Relaxed surfaces of NbPO5 (P21/c)

Miller indices refer to the conventional cell with roughly a = 13.1 Å, b = 5.3 Å, c = 13.3 Å, beta = 120.4°. A slab's termination, or an adsorbate's site, needn't be the most stable one. Unless it was free, the lattice is the bulk crystal's, which may come from another functional.

A (100) slab (8 Nb, 40 O and 8 P atoms), relaxed in r2SCAN:
56
Lattice="5.3096 0 0 0 13.2942 0 0 0 26.0481" pbc="T T F"
O 1.161 4.465 6.992
O 1.494 11.113 6.992
O 3.282 5.981 8.348
O 4.682 12.628 8.348
O 3.812 1.753 8.497
Nb 1.586 5.065 8.502
O 4.152 8.4 8.497
Nb 1.069 11.712 8.502
O 0.309 6.373 9.035
O 2.346 13.02 9.035
P 3.773 0.409 9.056
P 4.192 7.057 9.056
O 1.399 3.632 9.805
O 1.255 10.279 9.805
O 4.186 0.296 10.568
O 3.779 6.944 10.568
P 1.319 3.206 11.294
P 1.335 9.854 11.294
O 2.392 2.162 11.54
O 0.262 8.809 11.54
O 5.235 2.667 11.579
O 2.729 9.314 11.579
O 1.566 4.468 12.134
O 1.089 11.115 12.134
Nb 4.023 1.184 12.297
Nb 3.941 7.831 12.297
O 0.206 0.318 13.038
O 5.103 6.486 13.01
O 2.449 6.965 13.038
O 2.861 13.133 13.01
Nb 1.286 5.619 13.751
Nb 1.368 12.266 13.751
O 3.743 2.336 13.914
O 4.221 8.983 13.914
O 0.075 4.136 14.469
O 2.917 4.642 14.508
O 2.58 10.783 14.469
O 5.047 11.289 14.508
P 3.99 3.597 14.754
P 3.974 10.244 14.754
O 1.124 6.507 15.48
O 1.531 13.154 15.48
O 3.91 3.171 16.243
O 4.054 9.818 16.243
O 5.001 0.43 17.013
P 1.537 6.394 16.992
O 2.963 7.077 17.013
P 1.118 13.041 16.992
Nb 3.724 1.738 17.546
Nb 4.241 8.385 17.546
O 1.497 5.05 17.551
O 1.157 11.697 17.551
O 2.028 0.823 17.7
O 0.627 7.47 17.7
O 4.149 2.338 19.056
O 3.816 8.985 19.056

A (100) slab (8 Nb, 40 O and 8 P atoms), relaxed in r2SCAN with the first 24 atoms held:
56
Lattice="5.3096 0 0 0 13.2942 0 0 0 25.4161" pbc="T T F"
O 2.971 4.533 10.484
O 4.994 11.18 10.484
O 0.139 4.136 10.666
O 2.516 10.783 10.666
P 4.063 3.544 10.876
P 3.902 10.192 10.876
O 1.337 6.508 11.566
O 1.318 13.156 11.566
O 3.883 3.188 12.359
O 4.081 9.835 12.359
P 1.39 0.24 13.052
P 1.265 6.887 13.052
O 2.773 0.803 13.348
O 5.191 7.45 13.348
O 0.297 1.259 13.35
O 2.357 7.906 13.35
O 1.505 5.614 13.875
O 1.15 12.261 13.875
Nb 4.005 2.262 14.089
Nb 3.96 8.909 14.089
O 2.48 3.164 14.767
O 5.135 3.587 14.825
O 0.175 9.811 14.767
O 2.829 10.234 14.825
P 1.295 3.104 7.22
P 1.36 9.751 7.22
O 5.226 2.343 7.525
O 2.739 8.99 7.525
O 2.423 2.015 7.591
O 0.232 8.662 7.591
O 1.401 4.212 8.318
O 1.254 10.859 8.318
Nb 3.955 1.206 8.52
Nb 4.009 7.853 8.52
O 0.11 0.065 8.886
O 2.545 6.712 8.886
O 5.163 6.434 9.064
O 2.802 13.081 9.064
Nb 1.357 5.543 9.853
Nb 1.298 12.19 9.853
O 3.897 2.224 10.074
O 4.068 8.871 10.074
O 4.176 1.105 15.683
O 3.788 7.752 15.683
Nb 1.338 4.394 15.776
Nb 1.317 11.041 15.776
O 2.954 5.507 16.315
O 0.114 5.978 16.275
O 5.01 12.154 16.315
O 2.541 12.625 16.275
P 4.041 6.545 16.611
P 3.923 13.192 16.611
O 1.184 3.532 17.261
O 1.471 10.179 17.261
O 3.971 0.314 18.056
O 3.993 6.961 18.056
